Relaxed structures: P63/mmc AlTi4N3(0001) on P63/mmc InSe(0001)

7 cells of AlTi4N3(0001) on 4 of InSe(0001), with [41-50] along [11-20]; the film is strained by +2.2% and +2.2% in the plane and −1.2% along its normal. The learned potential PET-MAD placed the film on the substrate, for up to three pairs of terminations. DFT then relaxed up to 6 Å on each side of the interface, with the rest of the substrate held and the rest of the film rigid, and the same atoms of each slab alone.

The interface (7 Al, 24 In, 21 N, 24 Se and 28 Ti atoms), relaxed in r2SCAN+rVV10:
104
Lattice="8.0513 0 0 -4.0256 6.9726 0 0 0 48" pbc="T T F"
Se 0.006 2.33 7.078
Se 4.032 2.33 7.078
Se -2.006 5.816 7.078
Se 2.019 5.816 7.078
In 2.019 1.17 8.347
In 6.044 1.17 8.347
In 0.006 4.656 8.347
In 4.032 4.656 8.347
In 2.013 1.162 11.145
In 6.038 1.162 11.145
In 0 4.648 11.145
In 4.026 4.648 11.145
Se 0 2.324 12.413
Se 4.026 2.324 12.413
Se -2.013 5.81 12.413
Se 2.013 5.81 12.413
Se 2.013 1.162 15.542
Se 6.038 1.162 15.542
Se 0 4.648 15.542
Se 4.026 4.648 15.542
In 0 2.324 16.809
In 4.026 2.324 16.809
In -2.013 5.81 16.809
In 2.013 5.81 16.809
In 0 2.324 19.601
In 4.026 2.324 19.601
In -2.013 5.81 19.601
In 2.013 5.81 19.601
Se 2.013 1.162 20.868
Se 6.038 1.162 20.868
Se 0 4.648 20.868
Se 4.026 4.648 20.868
Se 0 2.324 23.997
Se 4.026 2.324 23.997
Se -2.013 5.81 23.997
Se 2.013 5.81 23.997
In 2.042 1.143 25.328
In 6.049 1.165 25.306
In 0.005 4.64 25.344
In 4.057 4.641 25.302
In 5.798 3.351 27.489
In -0.219 6.829 27.518
In 0.64 2.499 27.637
In 2.716 6.045 27.578
Se 0.388 0.252 29.71
Se 4.547 1.837 29.665
Se 2.144 4.209 29.725
Se -1.19 4.91 29.748
Ti 2.832 2.615 31.576
Ti 5.67 3.546 31.629
Ti 0.484 4.595 31.627
Ti 3.339 5.585 31.62
Ti -1.851 6.55 31.609
Ti 5.096 0.613 31.713
Ti -0.081 1.582 31.715
N 1.633 1.29 32.718
N -0.672 3.273 32.737
N -2.969 5.235 32.698
N -0.094 6.249 32.737
N 6.823 0.265 32.75
N 4.511 2.245 32.784
N 2.224 4.246 32.778
Ti 3.32 0.932 33.925
Ti 1.053 2.929 33.942
Ti 3.952 3.911 33.928
Ti -1.238 4.917 33.923
Ti 1.643 5.925 33.948
Ti -3.543 6.894 33.935
Ti 6.251 1.927 33.965
N 5.077 0.601 35.182
N -0.085 1.597 35.19
N 2.783 2.6 35.172
N 5.658 3.602 35.181
N 0.481 4.591 35.177
N 3.357 5.58 35.177
N -1.818 6.577 35.18
Ti 6.804 0.279 36.408
Ti 1.628 1.275 36.408
Ti 4.504 2.271 36.408
Ti -0.672 3.267 36.408
Ti 2.204 4.263 36.408
Ti -2.972 5.259 36.408
Ti -0.097 6.255 36.408
N 3.355 0.945 37.59
N 6.231 1.941 37.59
N 1.055 2.937 37.59
N 3.931 3.933 37.59
N -1.245 4.929 37.59
N 1.63 5.925 37.59
N -3.546 6.921 37.59
Ti 5.081 0.611 38.718
Ti -0.095 1.607 38.718
Ti 2.781 2.604 38.718
Ti 5.656 3.6 38.718
Ti 0.48 4.596 38.718
Ti 3.356 5.592 38.718
Ti -1.82 6.588 38.718
Al 6.814 0.282 40.92
Al 1.638 1.278 40.92
Al 4.514 2.274 40.92
Al -0.662 3.27 40.92
Al 2.213 4.266 40.92
Al -2.962 5.262 40.92
Al -0.087 6.258 40.92

The strained slab of P63/mmc AlTi4N3(0001) alone (7 Al, 21 N and 28 Ti atoms), relaxed in r2SCAN+rVV10:
56
Lattice="8.0513 0 0 -4.0256 6.9726 0 0 0 22.4" pbc="T T F"
Ti 5.083 0.602 6.566
Ti -0.093 1.598 6.566
Ti 2.782 2.594 6.566
Ti 5.658 3.59 6.566
Ti 0.482 4.587 6.566
Ti 3.358 5.583 6.566
Ti -1.818 6.579 6.566
N 6.811 0.27 7.647
N 1.635 1.266 7.647
N 4.511 2.262 7.647
N -0.665 3.258 7.647
N 2.21 4.254 7.647
N -2.965 5.25 7.647
N -0.09 6.246 7.647
Ti 3.364 0.931 8.853
Ti 6.239 1.927 8.853
Ti 1.063 2.923 8.853
Ti 3.939 3.919 8.853
Ti -1.237 4.915 8.853
Ti 1.638 5.912 8.853
Ti -3.537 6.908 8.853
N 5.089 0.603 10.1
N -0.087 1.599 10.1
N 2.789 2.595 10.1
N 5.664 3.591 10.1
N 0.489 4.587 10.1
N 3.364 5.583 10.1
N -1.812 6.579 10.1
Ti 6.813 0.277 11.316
Ti 1.637 1.274 11.316
Ti 4.513 2.27 11.316
Ti -0.663 3.266 11.316
Ti 2.212 4.262 11.316
Ti -2.963 5.258 11.316
Ti -0.088 6.254 11.316
N 3.364 0.943 12.497
N 6.24 1.939 12.497
N 1.064 2.935 12.497
N 3.939 3.931 12.497
N -1.236 4.927 12.497
N 1.639 5.923 12.497
N -3.537 6.92 12.497
Ti 5.09 0.61 13.625
Ti -0.086 1.606 13.625
Ti 2.79 2.602 13.625
Ti 5.665 3.598 13.625
Ti 0.489 4.594 13.625
Ti 3.365 5.59 13.625
Ti -1.811 6.586 13.625
Al 6.823 0.28 15.827
Al 1.647 1.276 15.827
Al 4.523 2.272 15.827
Al -0.653 3.268 15.827
Al 2.222 4.265 15.827
Al -2.954 5.261 15.827
Al -0.078 6.257 15.827
